Relaxed point defects in LiSn2Cu3O6 (C2/m)

Each is one defect in a periodic cell, named by the atoms that it adds and removes. Nearby atoms may have rearranged, and its site needn't be the most stable one. Unless it was free, the lattice is the bulk crystal's, which may come from another functional.

Cu in place of one Sn atom (Cu25Li8O48Sn15, charge -1), loosely relaxed in r2SCAN:
96
Lattice="-10.9058 0 0.0276 -5.4529 9.4479 0.0138 3.6564 0 -11.5894" pbc="T T T"
Li -4.615 4.665 -11.562
Sn -7.253 6.202 -11.555
O 0.125 0.03 -10.531
O -2.772 1.636 -10.527
O -8.148 1.653 -10.512
O -5.461 3.116 -10.502
O -0.025 3.085 -10.512
O -8.113 4.702 -10.49
O -2.612 4.72 -10.514
O -10.923 6.378 -10.49
O -5.458 6.369 -10.501
O -8.179 7.782 -10.511
O -2.75 7.801 -10.51
O -10.805 9.437 -10.487
Cu 0.04 0.018 -8.699
Cu -8.137 1.679 -8.704
Cu -2.733 1.665 -8.694
Cu -5.427 3.073 -8.698
Cu 0.01 3.082 -8.683
Cu -8.186 4.732 -8.686
Cu -2.715 4.715 -8.683
Cu -10.883 6.379 -8.658
Cu -5.431 6.37 -8.673
Cu -8.168 7.757 -8.678
Cu -2.715 7.798 -8.679
Cu -10.896 9.44 -8.659
O -0.066 0.003 -6.856
O -8.128 1.65 -6.849
O -2.68 1.639 -6.849
O -5.403 3.08 -6.845
O 0.041 3.092 -6.841
O -8.256 4.725 -6.832
O -2.797 4.723 -6.841
O -10.863 6.36 -6.814
O -5.41 6.358 -6.832
O -8.139 7.802 -6.834
O -2.682 7.812 -6.837
O -10.971 9.443 -6.815
Li -3.626 0 -5.783
Li 1.827 0.001 -5.8
Sn -6.35 1.577 -5.783
Sn -0.9 1.574 -5.789
Sn -9.076 3.147 -5.77
Sn -3.626 3.144 -5.784
Li -6.352 4.722 -5.787
Li -0.899 4.722 -5.779
Sn -9.08 6.296 -5.763
Sn -3.626 6.299 -5.782
Sn -11.804 7.873 -5.755
Sn -6.355 7.876 -5.785
O -7.187 0.005 -4.717
O -10.022 1.64 -4.706
O -4.571 1.639 -4.721
O -7.29 3.09 -4.726
O -1.846 3.08 -4.726
O -9.899 4.719 -4.693
O -4.455 4.722 -4.725
O -12.748 6.358 -4.703
O -7.293 6.365 -4.719
O -10.024 7.804 -4.698
O -4.572 7.812 -4.729
O -7.186 9.445 -4.724
Cu -7.288 0.019 -2.87
Cu -9.998 1.65 -2.852
Cu -4.52 1.666 -2.875
Cu -7.256 3.078 -2.884
Cu -1.828 3.078 -2.873
Cu -4.538 4.715 -2.881
Cu -12.724 6.371 -2.862
Cu -7.263 6.383 -2.876
Cu -10.001 7.757 -2.854
Cu -4.541 7.799 -2.886
Cu -7.256 9.443 -2.88
Cu -9.988 4.706 -2.836
O -7.224 3.086 -1.054
O -1.792 3.122 -1.069
O -4.501 7.799 -1.054
O -7.351 9.438 -1.052
O -7.365 0.025 -1.036
O -9.993 1.625 -1.048
O -4.48 1.636 -1.041
O -10.065 4.68 -1.027
O -4.64 4.72 -1.049
O -12.697 6.37 -1.034
O -7.233 6.377 -1.044
O -9.979 7.772 -1.022
Li -5.457 -0.001 0.013
Li -10.901 0.109 0.016
Sn -8.26 1.62 0.017
Sn -2.647 1.623 -0.002
Sn -5.454 3.128 0.012
Cu -10.908 3.152 0.023
Li -13.544 4.67 0.033
Sn -5.453 6.302 0.014
Sn -13.62 7.884 0.032
Sn -8.192 7.883 0.02

Sn in place of one O atom (Cu24Li8O47Sn17, charge +2), loosely relaxed in r2SCAN:
96
Lattice="-10.9058 0 0.0276 -5.4529 9.4479 0.0138 3.6564 0 -11.5894" pbc="T T T"
Sn 0.972 1.57 -11.552
Sn -7.214 3.179 -11.56
Li -9.942 4.725 -11.554
Li -4.489 4.731 -11.567
Sn -1.76 6.274 -11.573
Sn -4.48 7.88 -11.537
O 0.193 0.002 -10.477
O -8.068 1.576 -10.494
O -2.71 1.636 -10.511
O -5.443 3.094 -10.495
O 0.022 3.082 -10.512
O -8.051 4.734 -10.493
O -2.597 4.715 -10.51
O -10.897 6.351 -10.48
O -5.431 6.367 -10.498
O -8.167 7.812 -10.49
O -2.615 7.875 -10.506
Cu -6.561 0.002 -10.263
Cu 0.08 0.002 -8.652
Cu -8.084 1.605 -8.652
Cu -2.628 1.746 -8.681
Cu -5.415 3.008 -8.661
Cu 0.019 3.064 -8.685
Cu -2.689 4.698 -8.678
Cu -8.145 4.751 -8.663
Cu -5.433 6.378 -8.672
Cu -8.103 7.708 -8.661
Cu -2.635 7.845 -8.664
Cu -10.868 6.429 -8.645
Sn -4.639 0.022 -8.495
O 0.045 3.09 -6.86
O -8.087 1.642 -6.822
O -2.651 1.68 -6.843
O -5.38 3.018 -6.829
O -8.236 4.737 -6.834
O -2.783 4.709 -6.849
O -10.833 6.422 -6.812
O -5.41 6.354 -6.847
O -8.111 7.769 -6.824
O -2.636 7.804 -6.835
O -5.515 9.446 -6.817
O -10.944 9.445 -6.646
Sn -0.883 1.577 -5.778
Sn -9.069 3.159 -5.805
Sn -3.611 3.155 -5.752
Sn -3.617 6.286 -5.819
Sn -6.337 7.868 -5.766
Sn -6.358 1.594 -5.676
Li -11.801 4.703 -5.717
Li -6.348 4.742 -5.729
Sn -9.066 6.289 -5.734
Sn -11.813 7.849 -5.665
Li -14.523 9.446 -5.726
Li -9.108 9.442 -5.408
O -4.538 7.801 -4.762
O -9.988 1.643 -4.748
O -4.551 1.66 -4.662
O -7.305 3.127 -4.699
O -1.825 3.078 -4.705
O -9.911 4.712 -4.716
O -4.459 4.731 -4.732
O -12.761 6.319 -4.683
O -7.278 6.367 -4.692
O -12.669 9.445 -4.667
O -7.206 9.446 -4.734
O -10.008 7.782 -4.646
Cu -2.018 0 -2.937
Cu -9.906 1.825 -2.936
Cu -7.299 3.112 -2.857
Cu -1.784 3.065 -2.865
Cu -9.971 4.705 -2.875
Cu -4.519 4.741 -2.89
Cu -7.236 6.383 -2.851
Cu -4.456 7.622 -2.95
Cu -4.481 1.645 -2.835
Cu -12.754 6.342 -2.841
Cu -9.939 7.802 -2.818
Cu -12.719 9.443 -2.843
Li -0.009 0.001 -1.232
O -1.924 0.001 -1.096
O -9.949 1.699 -1.11
O -4.496 7.752 -1.124
O -7.294 -0.001 -1.037
O -4.473 1.611 -1.005
O -7.229 3.067 -1.019
O -1.746 3.067 -1.017
O -10.048 4.742 -1.034
O -4.595 4.709 -1.049
O -12.683 6.388 -1.002
O -7.199 6.384 -1.004
O -9.928 7.839 -0.988
Li -5.41 0.001 -0.036
Sn -8.182 1.554 0.011
Sn -5.426 3.138 0.004
Sn -10.882 6.311 0.02
Sn -13.64 7.898 0.033

Sn in place of one O atom (Cu24Li8O47Sn17, charge +4), loosely relaxed in r2SCAN:
96
Lattice="-10.9058 0 0.0276 -5.4529 9.4479 0.0138 3.6564 0 -11.5894" pbc="T T T"
Li -1.811 9.376 -11.539
O -8.195 1.593 -10.554
O -2.795 1.627 -10.512
O -0.034 3.006 -10.539
O -8.053 4.641 -10.545
O -2.648 4.65 -10.483
O -5.456 6.232 -10.501
O -10.937 6.278 -10.498
O -8.191 7.734 -10.524
O -2.762 7.723 -10.51
O -10.799 9.398 -10.53
O -5.376 9.351 -10.514
Sn -4.861 4.055 -9.473
Cu -2.712 1.61 -8.688
Cu -8.209 1.663 -8.723
Cu 0.027 3.074 -8.705
Cu -8.349 4.682 -8.739
Cu -10.907 6.301 -8.665
Cu -5.431 6.644 -8.693
Cu -8.139 7.779 -8.69
Cu -2.719 7.758 -8.68
Cu -10.841 9.354 -8.698
Cu -5.441 9.389 -8.678
Cu -2.484 4.758 -8.636
Cu -6.262 4.664 -7.39
O -5.311 3.008 -7.031
O -0.053 0.01 -6.863
O -2.653 1.638 -6.871
O -8.119 1.677 -6.9
O 0.06 3.096 -6.878
O -8.255 4.732 -6.894
O -5.385 6.435 -6.866
O -8.102 7.794 -6.86
O -2.68 7.803 -6.856
O -10.94 9.415 -6.877
O -2.782 4.754 -6.841
O -10.857 6.356 -6.841
Sn -6.32 1.566 -5.895
Li -9.059 0.01 -5.781
Li -3.621 0.014 -5.793
Sn -0.881 1.594 -5.803
Sn -9.071 3.135 -5.791
Sn -3.615 3.14 -5.824
Sn -9.078 6.319 -5.791
Sn -11.791 7.882 -5.781
Sn -6.353 7.926 -5.76
Li -11.777 4.731 -5.747
Sn -3.594 6.324 -5.747
O -7.168 0.028 -4.78
O -4.587 1.664 -4.769
O -7.27 3.047 -4.753
O -1.838 3.109 -4.771
O -9.874 4.724 -4.754
O -1.732 0.034 -4.734
O -10.005 1.644 -4.716
Li -6.357 4.732 -4.675
O -4.42 4.722 -4.717
O -12.718 6.371 -4.703
O -7.297 6.403 -4.719
O -10.009 7.814 -4.726
O -4.579 7.803 -4.715
Cu -4.585 1.618 -2.925
Cu -9.939 1.669 -2.878
Cu -7.253 2.795 -2.925
Cu -1.897 3.067 -2.947
Cu -10.132 4.689 -2.942
Cu -4.381 4.679 -2.864
Cu -12.697 6.314 -2.876
Cu -7.261 6.59 -2.898
Cu -9.973 7.745 -2.892
Cu -4.561 7.774 -2.881
Cu -12.701 9.412 -2.933
Cu -7.271 9.426 -2.887
O -4.56 1.55 -1.071
O -7.257 2.993 -1.079
O -1.894 3.019 -1.113
O -10.101 4.64 -1.086
Li -8.165 4.686 -1.092
O -7.221 6.335 -1.079
O -12.777 9.321 -1.085
O -9.919 1.653 -1.014
O -4.657 4.664 -1.04
O -12.704 6.258 -1.038
O -9.937 7.705 -1.044
O -4.518 7.764 -1.043
O -7.351 9.393 -1.046
Sn -8.123 1.413 -0.077
Sn -11.046 3.088 -0.112
Li -10.883 9.325 -0.054
Sn -2.779 1.483 -0.014
Sn -5.45 3.077 -0.016
Li -2.793 4.662 -0.042
Sn -10.924 6.241 -0.013
Sn -5.454 6.254 -0.002
Sn -13.638 7.77 0.016
Sn -8.169 7.818 -0.001

Sn in place of one O atom (Cu24Li8O47Sn17, charge -2), loosely relaxed in r2SCAN:
96
Lattice="-10.9058 0 0.0276 -5.4529 9.4479 0.0138 3.6564 0 -11.5894" pbc="T T T"
Li -9.935 4.746 -11.528
Li -4.482 4.702 -11.541
Sn -4.478 1.519 -11.34
Sn -9.933 7.929 -11.326
O 0.216 0 -10.521
O -2.46 1.612 -10.524
O -8.204 1.726 -10.47
O 0.058 3.117 -10.542
O -5.483 3.326 -10.501
O -8.074 4.741 -10.514
O -2.62 4.703 -10.527
O -10.936 6.121 -10.487
O -5.396 6.33 -10.528
O -2.757 7.714 -10.484
O -7.919 7.835 -10.507
Cu -12.74 9.44 -9.8
Sn -5.042 0.004 -8.956
Cu 0.028 0.001 -8.688
Cu -2.615 1.451 -8.682
Cu 0.089 3.107 -8.7
Cu -5.527 3.261 -8.657
Cu -8.129 4.675 -8.676
Cu -2.675 4.769 -8.688
Cu -5.363 6.342 -8.687
Cu -8.077 8.014 -8.665
Cu -8.173 1.894 -8.601
Cu -10.985 6.181 -8.643
Cu -2.726 7.544 -8.614
O 0.083 3.094 -6.852
O -0.024 0.001 -6.839
O -2.637 1.632 -6.824
O -8.116 1.665 -6.769
O -5.41 3.092 -6.812
O -8.208 4.72 -6.831
O -2.757 4.729 -6.842
O -10.863 6.356 -6.799
O -5.371 6.355 -6.84
O -8.092 7.82 -6.807
O -2.665 7.783 -6.785
O -5.47 0 -6.672
Li -3.605 0 -5.761
Sn -0.868 1.583 -5.795
Sn -3.598 3.142 -5.82
Li -6.323 4.719 -5.763
Sn -9.051 6.305 -5.807
Sn -3.596 6.285 -5.763
Sn -6.321 7.866 -5.782
Li -9.048 0.001 -5.75
Sn -6.333 1.571 -5.719
Sn -9.048 3.165 -5.749
Li -11.776 4.729 -5.749
Sn -11.788 7.877 -5.707
O -7.22 0 -4.672
O -1.709 0.001 -4.742
O -10.003 1.653 -4.706
O -4.52 1.668 -4.71
O -7.278 3.092 -4.654
O -1.81 3.113 -4.746
O -9.894 4.738 -4.732
O -4.441 4.711 -4.747
O -7.262 6.336 -4.733
O -9.976 7.778 -4.697
O -4.551 7.796 -4.719
O -12.732 6.356 -4.641
Cu -4.438 1.664 -2.891
Cu -9.931 1.781 -2.876
Cu -1.771 3.115 -2.909
Cu -4.525 4.699 -2.917
Cu -9.98 4.75 -2.901
Cu -7.222 6.336 -2.895
Cu -4.485 7.665 -2.889
Cu -9.894 7.782 -2.878
Cu -7.35 9.447 -2.908
Cu -7.252 0.001 -2.836
Cu -7.293 3.034 -2.802
Cu -12.746 6.41 -2.789
O -4.424 1.64 -1.077
O -9.935 1.694 -1.053
O -1.73 3.094 -1.078
O -4.615 4.68 -1.098
O -10.071 4.767 -1.082
O -7.183 6.354 -1.064
O -9.881 7.809 -1.064
O -4.486 7.753 -1.066
O -7.311 9.446 -1.066
O -7.285 0.001 -1.039
Li 0.083 0 -0.967
O -7.235 3.03 -0.964
O -12.69 6.418 -0.951
Li -5.43 -0.001 -0.038
Sn -2.687 1.597 -0.002
Sn -5.408 3.14 0.005
Sn -10.852 3.189 0.015
Sn -10.864 6.31 0.021
Sn -5.399 6.254 0.002
Sn -8.145 7.85 0.011

Sn in place of one O atom (Cu24Li8O47Sn17, charge +3, atomic moments summing to 0.8 μB), loosely relaxed in r2SCAN:
96
Lattice="-10.9058 0 0.0276 -5.4529 9.4479 0.0138 3.6564 0 -11.5894" pbc="T T T"
O -8.067 4.682 -10.578
O -5.428 6.312 -10.597
O -8.191 1.593 -10.536
O -2.757 1.637 -10.53
O -0.011 3.046 -10.547
O -2.6 4.706 -10.537
O -10.897 6.324 -10.518
O -8.166 7.767 -10.541
O -2.736 7.776 -10.539
O -10.798 9.393 -10.515
O -5.355 9.412 -10.542
Sn -4.959 3.442 -9.035
Cu -8.396 4.69 -8.784
Cu -5.319 6.441 -8.778
Cu -8.188 1.64 -8.711
Cu -2.737 1.653 -8.707
Cu 0.04 3.065 -8.717
Cu -2.648 4.754 -8.697
Cu -10.87 6.323 -8.687
Cu -8.157 7.752 -8.711
Cu -2.721 7.771 -8.709
Cu -10.881 9.382 -8.689
Cu -5.423 9.42 -8.712
Cu -6.401 4.733 -7.347
O -2.692 1.638 -6.88
O -8.117 1.662 -6.882
O -5.36 3.007 -6.944
O 0.039 3.071 -6.884
O -8.346 4.705 -6.927
O -2.829 4.71 -6.867
O -10.869 6.338 -6.854
O -5.36 6.409 -6.924
O -8.124 7.763 -6.879
O -2.685 7.795 -6.877
O -10.971 9.426 -6.861
O -5.52 9.438 -6.883
Sn -6.359 1.537 -5.815
Sn -0.898 1.557 -5.827
Sn -9.095 3.115 -5.79
Sn -3.605 3.126 -5.762
Li -11.782 4.711 -5.77
Sn -9.099 6.297 -5.793
Sn -3.601 6.301 -5.785
Sn -11.807 7.853 -5.795
Sn -6.359 7.887 -5.816
Li -9.087 9.427 -5.789
Li -3.632 9.424 -5.811
O -10.019 1.599 -4.751
O -4.594 1.641 -4.752
O -1.82 3.076 -4.764
O -7.299 6.366 -4.752
O -10.019 7.812 -4.751
O -4.595 7.774 -4.753
O -7.199 9.442 -4.76
O -7.306 3.039 -4.721
O -9.881 4.703 -4.741
O -4.422 4.714 -4.713
O -12.73 6.335 -4.733
O -12.647 9.427 -4.745
Li -6.352 4.704 -4.621
Cu -9.985 1.6 -2.911
Cu -4.576 1.619 -2.91
Cu -7.348 2.888 -2.875
Cu -1.819 3.063 -2.93
Cu -10.003 4.657 -2.909
Cu -4.345 4.715 -2.864
Cu -12.709 6.325 -2.899
Cu -7.273 6.558 -2.921
Cu -9.972 7.794 -2.915
Cu -4.552 7.779 -2.911
Cu -12.713 9.427 -2.906
Cu -7.264 9.427 -2.917
O -9.961 1.589 -1.074
O -4.536 1.606 -1.071
O -1.802 3.048 -1.097
O -10.036 4.657 -1.064
O -4.601 4.7 -1.054
O -12.669 6.314 -1.066
O -7.185 6.393 -1.105
O -9.941 7.775 -1.082
O -4.484 7.788 -1.072
O -12.782 9.405 -1.064
O -7.338 9.436 -1.077
O -7.275 3.064 -1.038
Li -8.126 4.795 -0.581
Sn -10.946 3.089 -0.053
Li -2.733 4.692 -0.058
Sn -8.179 1.482 -0.04
Sn -2.742 1.539 -0.032
Sn -5.44 3.131 -0.022
Sn -10.886 6.272 -0.033
Sn -5.424 6.287 -0.014
Sn -13.605 7.819 -0.003
Sn -8.162 7.867 -0.028
Li -10.881 9.385 -0.044
Li -5.458 9.393 -0.015

Sn in place of one O atom (Cu24Li8O47Sn17, charge +1, atomic moments summing to 0.8 μB), loosely relaxed in r2SCAN:
96
Lattice="-10.9058 0 0.0276 -5.4529 9.4479 0.0138 3.6564 0 -11.5894" pbc="T T T"
Sn 0.961 1.582 -11.564
Sn -1.778 3.149 -11.572
Li -4.487 4.707 -11.56
Sn -7.23 6.299 -11.559
Li -9.939 4.743 -11.548
Sn -4.491 7.867 -11.55
O 0.181 0 -10.494
O -8.133 1.622 -10.489
O -2.676 1.638 -10.51
O -5.44 3.055 -10.504
O 0.025 3.099 -10.518
O -8.047 4.715 -10.494
O -2.594 4.734 -10.509
O -5.425 6.346 -10.506
O -10.89 6.39 -10.491
O -8.127 7.809 -10.496
O -2.678 7.828 -10.503
Cu -6.844 0.001 -10.046
Cu 0.057 0.001 -8.665
Cu -2.683 1.625 -8.672
Cu -5.425 2.98 -8.668
Cu 0.045 3.07 -8.688
Cu -8.137 4.715 -8.662
Cu -2.685 4.734 -8.677
Cu -5.408 6.375 -8.675
Cu -10.872 6.467 -8.655
Cu -8.137 7.821 -8.657
Sn -4.857 0.003 -8.59
Cu -8.125 1.689 -8.633
Cu -2.672 7.759 -8.647
O 0.058 3.095 -6.858
O -0.051 0 -6.836
O -8.09 1.653 -6.802
O -2.648 1.663 -6.825
O -5.379 3.03 -6.83
O -8.225 4.734 -6.831
O -2.773 4.713 -6.845
O -10.83 6.418 -6.817
O -5.395 6.352 -6.846
O -8.103 7.786 -6.811
O -2.638 7.794 -6.816
O -5.44 -0.001 -6.614
Li -9.059 0 -5.758
Sn -0.876 1.581 -5.785
Sn -9.061 3.164 -5.788
Sn -3.601 3.152 -5.764
Sn -3.609 6.283 -5.802
Sn -6.329 7.866 -5.772
Sn -6.345 1.593 -5.682
Li -11.789 4.709 -5.735
Li -6.336 4.738 -5.746
Sn -9.053 6.295 -5.75
Sn -11.799 7.853 -5.668
Li -9.085 9.446 -5.526
O -4.538 7.8 -4.755
O -7.23 -0.001 -4.709
O -1.732 -0.001 -4.746
O -9.99 1.646 -4.741
O -4.541 1.674 -4.662
O -7.292 3.126 -4.69
O -1.814 3.09 -4.714
O -9.901 4.722 -4.716
O -4.449 4.725 -4.73
O -12.745 6.32 -4.677
O -7.266 6.357 -4.7
O -9.996 7.772 -4.648
Cu -7.159 0.002 -2.897
Cu -9.928 1.809 -2.927
Cu -1.777 3.084 -2.875
Cu -9.961 4.708 -2.873
Cu -4.506 4.739 -2.887
Cu -7.228 6.368 -2.862
Cu -4.477 7.637 -2.941
Cu -7.445 9.447 -2.921
Cu -4.482 1.649 -2.838
Cu -7.293 3.116 -2.847
Cu -12.746 6.329 -2.833
Cu -9.935 7.798 -2.824
O -7.183 0.001 -1.104
O -1.925 0 -1.093
Li -0.005 -0.001 -1.147
O -9.948 1.677 -1.102
O -4.494 7.771 -1.117
O -4.472 1.631 -1.011
O -7.238 3.059 -1.008
O -1.742 3.074 -1.033
O -10.047 4.735 -1.033
O -4.594 4.713 -1.047
O -12.688 6.391 -0.994
O -7.192 6.377 -1.02
O -9.924 7.818 -0.997
Li -5.4 0 -0.013
Sn -8.155 1.489 0.011
Sn -10.863 3.162 0.025
Sn -5.407 6.286 0.011
Sn -13.608 7.96 0.025

Sn in place of one O atom (Cu24Li8O47Sn17, charge -1, atomic moments summing to 0.8 μB), loosely relaxed in r2SCAN:
96
Lattice="-10.9058 0 0.0276 -5.4529 9.4479 0.0138 3.6564 0 -11.5894" pbc="T T T"
Li -9.935 4.743 -11.524
Li -4.482 4.705 -11.538
Sn -4.491 1.526 -11.365
Sn -9.949 7.922 -11.353
O 0.238 -0.001 -10.509
O -2.483 1.595 -10.51
O -8.181 1.731 -10.463
O 0.058 3.102 -10.535
O -5.484 3.317 -10.503
O -2.618 4.694 -10.527
O -8.072 4.751 -10.512
O -10.938 6.13 -10.489
O -5.397 6.345 -10.521
O -2.733 7.711 -10.476
O -7.942 7.851 -10.494
Cu -12.767 9.443 -9.85
Sn -5.028 0.003 -8.935
Cu 0.039 0.001 -8.681
Cu -2.595 1.488 -8.678
Cu 0.088 3.109 -8.695
Cu -5.526 3.267 -8.659
Cu -8.126 4.686 -8.674
Cu -2.671 4.76 -8.688
Cu -5.364 6.339 -8.682
Cu -8.057 7.97 -8.663
Cu -8.174 1.888 -8.604
Cu -10.982 6.175 -8.644
Cu -2.727 7.554 -8.617
O 0.082 3.09 -6.852
O -0.032 0.001 -6.84
O -2.639 1.627 -6.83
O -8.11 1.667 -6.78
O -5.407 3.089 -6.816
O -8.212 4.723 -6.83
O -2.759 4.726 -6.844
O -10.86 6.359 -6.802
O -5.372 6.359 -6.839
O -8.095 7.825 -6.815
O -2.659 7.781 -6.794
O -5.481 0.001 -6.694
Sn -0.866 1.582 -5.789
Sn -3.601 3.143 -5.815
Li -6.324 4.72 -5.759
Sn -9.054 6.307 -5.801
Sn -3.597 6.282 -5.759
Sn -6.32 7.867 -5.777
Li -9.046 0.001 -5.748
Li -3.608 0 -5.741
Sn -6.33 1.574 -5.716
Sn -9.049 3.165 -5.746
Li -11.777 4.728 -5.745
Sn -11.784 7.875 -5.704
O -7.211 0 -4.678
O -1.707 0.001 -4.74
O -9.999 1.651 -4.706
O -4.519 1.663 -4.71
O -7.28 3.09 -4.656
O -1.815 3.102 -4.745
O -9.893 4.74 -4.731
O -4.441 4.709 -4.744
O -7.268 6.348 -4.732
O -9.974 7.785 -4.695
O -4.548 7.797 -4.72
O -12.733 6.358 -4.643
Cu -4.439 1.656 -2.887
Cu -9.927 1.78 -2.877
Cu -1.779 3.091 -2.905
Cu -4.524 4.684 -2.914
Cu -9.979 4.765 -2.9
Cu -7.23 6.359 -2.892
Cu -4.481 7.666 -2.892
Cu -9.897 7.791 -2.872
Cu -7.353 9.447 -2.906
Cu -7.258 0 -2.841
Cu -7.288 3.03 -2.804
Cu -12.74 6.415 -2.79
O -4.426 1.628 -1.067
O -9.941 1.701 -1.051
O -1.731 3.085 -1.069
O -4.615 4.665 -1.094
O -10.069 4.783 -1.08
O -7.185 6.361 -1.056
O -4.492 7.746 -1.066
O -9.882 7.82 -1.051
O -7.306 9.446 -1.061
O -7.305 0 -1.041
Li 0.084 0 -1.022
O -7.23 3.023 -0.964
O -12.685 6.425 -0.95
Li -5.438 -0.001 -0.041
Sn -2.682 1.591 0
Sn -5.41 3.124 0.009
Sn -10.852 3.209 0.006
Sn -5.4 6.238 -0.007
Sn -10.866 6.323 0.025
Sn -8.137 7.854 0.013

Sn in place of one Li atom (Cu24Li7O48Sn17, charge +3), loosely relaxed in r2SCAN:
96
Lattice="-10.9058 0 0.0276 -5.4529 9.4479 0.0138 3.6564 0 -11.5894" pbc="T T T"
Li -7.246 9.446 -11.555
O -8.148 1.551 -10.525
O -2.715 1.618 -10.518
O -5.498 3.031 -10.527
O -0.009 3.116 -10.528
O -8.108 4.734 -10.499
O -2.653 4.713 -10.516
O -5.461 6.33 -10.515
O -10.949 6.411 -10.515
O -8.169 7.826 -10.506
O -2.695 7.894 -10.533
O -10.906 9.446 -10.512
O -5.297 9.446 -10.536
Cu -2.71 1.647 -8.673
Cu -5.453 3.038 -8.67
Cu 0.021 3.09 -8.682
Cu -8.169 4.733 -8.652
Cu -2.714 4.713 -8.668
Cu -10.904 6.406 -8.657
Cu -5.432 6.359 -8.669
Cu -8.163 7.8 -8.66
Cu -2.686 7.871 -8.65
Cu -5.394 9.447 -8.681
Cu -5.497 0 -8.642
Cu -8.138 1.577 -8.64
O -0.067 0 -6.871
O -2.685 1.64 -6.85
O 0.05 3.089 -6.858
O -5.526 0.001 -6.82
O -8.131 1.634 -6.819
O -5.409 3.075 -6.841
O -8.246 4.727 -6.827
O -2.791 4.722 -6.844
O -10.861 6.374 -6.829
O -5.403 6.36 -6.845
O -8.139 7.811 -6.837
O -2.678 7.814 -6.83
Li -3.624 0.001 -5.784
Li 1.828 0.001 -5.797
Sn -6.35 1.578 -5.757
Sn -0.899 1.577 -5.812
Sn -3.625 3.148 -5.784
Sn -9.078 3.153 -5.771
Li -6.351 4.724 -5.778
Li -0.898 4.724 -5.792
Sn -9.077 6.304 -5.77
Sn -3.625 6.291 -5.785
Sn -6.353 7.872 -5.799
Sn -11.801 7.871 -5.743
O -7.181 0 -4.699
O -1.723 0.001 -4.747
O -10.024 1.634 -4.721
O -4.563 1.638 -4.719
O -7.3 3.089 -4.711
O -1.841 3.073 -4.727
O -9.91 4.726 -4.715
O -4.458 4.722 -4.726
O -12.752 6.359 -4.699
O -7.293 6.374 -4.714
O -10.016 7.811 -4.704
O -4.571 7.812 -4.738
Cu -1.755 0.002 -2.925
Cu -10.021 1.583 -2.9
Cu -4.54 1.643 -2.895
Cu -1.796 3.037 -2.898
Cu -7.273 3.089 -2.887
Cu -9.988 4.729 -2.89
Cu -4.537 4.719 -2.901
Cu -12.724 6.36 -2.874
Cu -7.247 6.407 -2.885
Cu -9.995 7.803 -2.88
Cu -4.566 7.861 -2.918
Cu -12.76 9.446 -2.861
O -4.537 1.619 -1.05
O -4.599 4.714 -1.053
O -7.411 -0.001 -1.021
O -1.798 0 -1.042
O -10.011 1.552 -1.016
O -1.753 3.033 -1.039
O -7.244 3.117 -1.041
O -10.05 4.733 -1.042
O -12.695 6.33 -1.028
O -7.206 6.412 -1.027
O -9.988 7.826 -1.035
O -4.556 7.892 -1.035
Sn -8.108 1.615 0.021
Sn -2.802 1.614 0.001
Sn -5.455 3.149 0.009
Sn -10.905 3.234 0.026
Li -8.178 4.726 0.01
Li -2.728 4.723 0.004
Sn -5.454 6.218 0.012
Sn -10.907 6.294 0.023
Sn -13.563 7.831 0.033
Sn -8.249 7.831 0.015
Sn -5.453 9.441 0.01

Sn in place of one Li atom (Cu24Li7O48Sn17, charge +1), loosely relaxed in r2SCAN:
96
Lattice="-10.9058 0 0.0276 -5.4529 9.4479 0.0138 3.6564 0 -11.5894" pbc="T T T"
Sn -4.448 1.617 -11.566
Sn -9.907 7.831 -11.554
O -5.186 0 -10.452
O 0.123 -0.001 -10.521
O -2.697 1.631 -10.514
O -8.276 1.783 -10.464
O -5.477 3.068 -10.501
O -0.028 3.125 -10.523
O -2.647 4.69 -10.516
O -8.105 4.757 -10.496
O -5.48 6.323 -10.51
O -10.93 6.38 -10.487
O -2.822 7.669 -10.474
O -8.152 7.811 -10.504
Cu -2.704 1.643 -8.675
Cu -5.44 3.072 -8.66
Cu 0.015 3.107 -8.682
Cu -8.181 4.737 -8.657
Cu -2.724 4.711 -8.676
Cu -5.436 6.34 -8.668
Cu -8.158 7.802 -8.665
Cu -5.437 9.447 -8.672
Cu -5.273 0.001 -8.607
Cu -8.223 1.761 -8.623
Cu -10.892 6.374 -8.647
Cu -2.772 7.688 -8.633
O 0.044 3.096 -6.853
O -5.51 0 -6.799
O -8.135 1.637 -6.807
O -2.688 1.641 -6.848
O -5.41 3.081 -6.828
O -8.248 4.729 -6.827
O -2.792 4.718 -6.847
O -10.863 6.366 -6.815
O -5.408 6.351 -6.839
O -8.142 7.807 -6.837
O -2.681 7.808 -6.816
O -5.523 9.447 -6.844
Li -3.625 -0.001 -5.785
Li 1.828 -0.001 -5.798
Sn -6.354 1.577 -5.76
Sn -0.9 1.578 -5.808
Sn -9.077 3.158 -5.772
Sn -3.623 3.152 -5.784
Li -6.351 4.723 -5.778
Li -0.899 4.723 -5.792
Sn -9.077 6.303 -5.77
Sn -3.623 6.28 -5.786
Sn -6.357 7.868 -5.797
Sn -11.802 7.869 -5.745
O -1.741 -0.001 -4.771
O -4.57 7.806 -4.756
O -10.021 1.637 -4.738
O -4.563 1.642 -4.724
O -7.295 3.097 -4.715
O -1.839 3.081 -4.738
O -9.907 4.728 -4.714
O -4.457 4.719 -4.723
O -12.747 6.35 -4.702
O -7.292 6.364 -4.724
O -10.016 7.808 -4.705
O -12.635 9.446 -4.695
Cu -1.988 0.001 -2.964
Cu -4.547 1.641 -2.895
Cu -9.928 1.767 -2.923
Cu -7.264 3.109 -2.885
Cu -1.809 3.071 -2.905
Cu -9.976 4.735 -2.884
Cu -4.527 4.71 -2.893
Cu -12.717 6.34 -2.871
Cu -7.26 6.374 -2.892
Cu -4.478 7.679 -2.94
Cu -10 7.805 -2.876
Cu -12.722 9.446 -2.866
O -2.077 0 -1.119
O -4.555 1.631 -1.055
O -9.875 1.791 -1.084
O -1.771 3.067 -1.063
O -4.601 4.689 -1.051
O -7.225 6.379 -1.051
O -4.424 7.658 -1.102
O -7.376 -0.001 -1.044
O -7.22 3.125 -1.042
O -10.048 4.759 -1.044
O -12.674 6.324 -1.028
O -10.006 7.812 -1.035
Sn -2.806 1.616 -0.001
Sn -5.451 3.145 0.012
Sn -10.903 3.244 0.025
Li -8.178 4.724 0.016
Li -2.726 4.724 0.005
Sn -5.452 6.215 0.011
Sn -10.905 6.291 0.026
Sn -8.252 7.832 0.015
Li -10.907 9.446 0.028
Sn -5.453 9.446 -0.005
